Relaxed crystal structures

CaPr2 (I4/mmm), relaxed in r2SCAN:
{"group": "I4/mmm", "cell": {"a": 3.789, "c": 16.038}, "sites": [["Ca", "2a", 0, 0, 0], ["Pr", "4e", 0, 0, 0.3256]]}

CaPr2 (P63/mmc), relaxed in r2SCAN:
{"group": "P6_3/mmc", "cell": {"a": 3.781, "c": 18.888}, "sites": [["Ca", "2b", 0, 0, 0.25], ["Pr", "4f", "1/3", "2/3", 0.0786]]}
